Relaxed surfaces of CdIn2Br4 (Pbam)

Miller indices refer to the conventional cell with roughly a = 9.0 Å, b = 12.6 Å, c = 4.3 Å. A slab's termination, or an adsorbate's site, needn't be the most stable one. Unless it was free, the lattice is the bulk crystal's, which may come from another functional.

A (201) slab (32 Br, 8 Cd and 16 In atoms), relaxed in r2SCAN with the first 24 atoms held:
56
Lattice="12.3368 0 0 0 12.434 0 0 0 25.5708" pbc="T T F"
Br 2.897 2.444 10.402
Br 9.066 3.773 10.402
Br 6.458 0.927 10.842
Br 0.29 5.29 10.842
Cd 3.813 0 11.248
Cd 9.982 6.217 11.248
Br 7.337 7.144 11.654
Br 1.169 11.507 11.654
Br 10.898 8.661 12.094
Br 4.729 9.99 12.094
In 1.793 8.507 12.232
In 7.962 10.144 12.232
In 9.16 2.29 13.339
In 2.992 3.927 13.339
Br 0.056 2.444 13.476
Br 6.225 3.773 13.476
Br 3.617 0.927 13.917
Br 9.785 5.29 13.917
Cd 0.972 0 14.323
Cd 7.14 6.217 14.323
Br 4.496 7.144 14.729
Br 10.664 11.507 14.729
Br 8.056 8.661 15.169
Br 1.888 9.99 15.169
Br 5.694 2.319 7.199
In 2.624 2.379 7.227
In 8.793 3.838 7.227
Br 11.862 3.898 7.199
Br 9.22 0.946 7.656
Br 3.052 5.271 7.656
Cd 6.746 0.077 8.329
Cd 0.578 6.14 8.329
Br 10.223 7.125 8.56
Br 4.055 11.526 8.56
Br 1.398 8.635 8.82
Br 7.567 10.016 8.82
In 4.855 8.657 9.23
In 11.023 9.994 9.23
In 11.809 2.312 9.933
In 5.641 3.905 9.933
In 11.481 8.529 15.637
In 5.313 10.122 15.637
In 6.099 2.44 16.341
In 12.267 3.777 16.341
Br 9.555 2.418 16.751
Br 3.387 3.799 16.751
Br 0.73 0.908 17.011
Br 6.899 5.309 17.011
Cd 4.208 6.294 17.242
Cd 10.376 12.357 17.242
Br 1.734 7.163 17.915
Br 7.902 11.488 17.915
In 8.329 8.596 18.344
In 2.161 10.055 18.344
Br 5.26 8.536 18.372
Br 11.428 10.115 18.372

A (201) slab (32 Br, 8 Cd and 16 In atoms), relaxed in r2SCAN with the first 18 atoms held:
56
Lattice="12.3368 0 0 0 12.434 0 0 0 26.6785" pbc="T T F"
In 4.635 8.507 11.248
In 10.803 10.144 11.248
In 12.002 2.29 12.356
In 5.833 3.927 12.356
Br 2.897 2.444 12.493
Br 9.066 3.773 12.493
Br 6.458 0.927 12.933
Br 0.29 5.29 12.933
Cd 3.813 0 13.339
Cd 9.982 6.217 13.339
Br 7.337 7.144 13.745
Br 1.169 11.507 13.745
Br 10.898 8.661 14.186
Br 4.729 9.99 14.186
In 1.793 8.507 14.323
In 7.962 10.144 14.323
In 9.16 2.29 15.43
In 2.992 3.927 15.43
Br 0.442 6.653 7.328
In 0.928 9.833 7.396
Br 6.817 11.705 7.701
Br 4.592 8.66 7.765
In 7.894 9.048 7.943
Br 10.671 10.342 8.189
Cd 2.79 7.046 8.359
In 9.009 3.444 9.314
In 2.978 1.878 9.407
Br 5.855 2.53 9.55
Br 12.094 3.437 9.544
Br 3.076 5.142 10.067
Cd 0.202 5.986 10.264
Cd 6.8 12.425 10.275
Br 9.435 0.761 10.39
Br 1.343 8.549 10.421
Br 10.069 7.017 10.621
Br 3.984 11.505 10.692
Br 7.499 9.813 10.992
Br 6.296 3.596 15.686
Br 9.811 5.288 15.987
Br 3.726 0.8 16.058
Br 0.115 2.332 16.257
Br 4.36 6.978 16.288
Cd 6.995 6.208 16.404
Cd 1.257 12.203 16.415
Br 10.719 11.359 16.611
Br 7.94 8.747 17.129
Br 1.701 9.654 17.134
In 10.817 8.095 17.272
In 4.786 9.661 17.364
Cd 11.005 0.829 18.319
Br 3.124 4.125 18.489
In 5.901 2.831 18.736
Br 9.203 2.443 18.914
Br 6.978 5.488 18.978
In 0.53 3.616 19.283
Br 1.017 0.436 19.35

A (001) slab (24 Br, 6 Cd and 12 In atoms), relaxed in r2SCAN:
42
Lattice="9.0606 0 0 0 12.434 0 0 0 26.9391" pbc="T T F"
Br 3.61 3.982 6.918
Br 5.451 8.452 6.918
Cd 4.53 6.217 7.82
In 0.934 3.591 9.014
In 8.127 8.843 9.014
In 4.971 2.296 9.181
In 4.089 10.138 9.181
Br 1.875 0.828 9.282
Br 7.185 11.606 9.282
Br 6.326 5.269 9.548
Br 2.735 7.165 9.548
Cd 0 0 11.192
Br 8.004 2.492 11.329
Br 3.191 3.796 11.277
Br 5.869 8.638 11.277
Br 1.057 9.942 11.329
Cd 4.53 6.217 11.563
Br 1.704 0.884 13.411
In 5.379 2.36 13.431
In 3.682 10.074 13.431
Br 7.357 11.55 13.411
In 0.848 3.857 13.508
Br 6.234 5.333 13.528
Br 2.827 7.101 13.528
In 8.212 8.577 13.508
Cd 0 0 15.376
Br 3.474 3.725 15.61
Br 5.587 8.709 15.61
Br 7.722 2.421 15.662
Cd 4.53 6.217 15.747
Br 1.339 10.013 15.662
Br 1.795 0.948 17.391
Br 7.265 11.486 17.391
Br 6.405 5.389 17.657
Br 2.655 7.045 17.657
In 0.441 3.921 17.758
In 8.62 8.513 17.758
In 5.464 2.626 17.925
In 3.596 9.808 17.925
Cd 0 0 19.119
Br 8.14 2.235 20.021
Br 0.921 10.199 20.021

A (101) slab (24 Br, 6 Cd and 12 In atoms), relaxed in r2SCAN:
42
Lattice="9.981 0 0 0 12.434 0 0 0 25.279" pbc="T T F"
Br 7.91 2.261 7.207
Br 1.525 6.9 7.265
In 2.575 9.497 7.252
In 4.574 2.737 8.069
Br 9.55 10.293 8.148
Cd 8.23 0.073 8.496
Br 5.075 5.494 8.789
Br 5.809 11.568 9.117
Br 1.582 3.548 9.29
In 6.96 8.619 9.44
Cd 2.541 6.132 9.653
In 8.515 3.94 9.853
Br 3.46 8.754 10.092
Br 8.979 0.918 10.907
Br 0.031 7.118 10.884
Br 5.409 2.445 11.083
In 0.884 10.105 11.399
Cd 6.391 0.024 11.844
In 2.276 2.312 12.048
Br 7.553 10.001 12.116
Br 3.072 5.351 12.358
Br 3.998 11.568 12.921
Br 9.497 3.784 13.163
In 4.794 8.529 13.231
Cd 0.679 6.241 13.435
In 6.186 3.888 13.88
Br 1.661 8.662 14.196
Br 7.039 0.901 14.395
Br 8.072 7.135 14.372
Br 3.61 2.537 15.187
In 8.536 10.157 15.426
Cd 4.529 12.349 15.626
In 0.11 2.402 15.839
Br 5.488 9.765 15.989
Br 1.261 5.351 16.162
Br 1.995 11.711 16.49
Cd 8.821 6.29 16.783
Br 7.501 4.076 17.131
In 2.496 8.954 17.21
Br 5.545 0.683 18.014
In 4.495 3.28 18.027
Br 9.141 8.478 18.072

A (110) slab (16 Br, 4 Cd and 8 In atoms), relaxed in r2SCAN with the first 10 atoms held:
28
Lattice="4.1864 0 0 0 15.3851 0 0 0 27.6471" pbc="T T F"
Br 2.093 4.71 10.963
In 2.093 14.71 11.815
Br 2.093 10.905 12.055
Br 0 1.739 12.609
In 2.093 7.979 13.134
In 2.093 3.316 14.513
Br 0 9.556 15.038
Br 2.093 0.39 15.592
In 2.093 11.97 15.832
Br 2.093 6.585 16.684
In 2.093 13.418 7.533
Br 0 4.118 7.717
Br 2.093 10.488 8.245
In 2.093 6.293 8.347
Br 2.093 1.143 9.403
Br 0 13.31 9.701
Cd 0 2.978 10.136
Cd 0 10.509 10.179
Br 0 7.899 10.63
Br 0 3.396 17.017
Cd 0 0.786 17.468
Cd 0 8.317 17.511
Br 0 13.37 17.946
Br 2.093 10.152 18.244
In 2.093 5.002 19.3
Br 2.093 0.807 19.402
Br 0 7.177 19.93
In 2.093 13.262 20.115
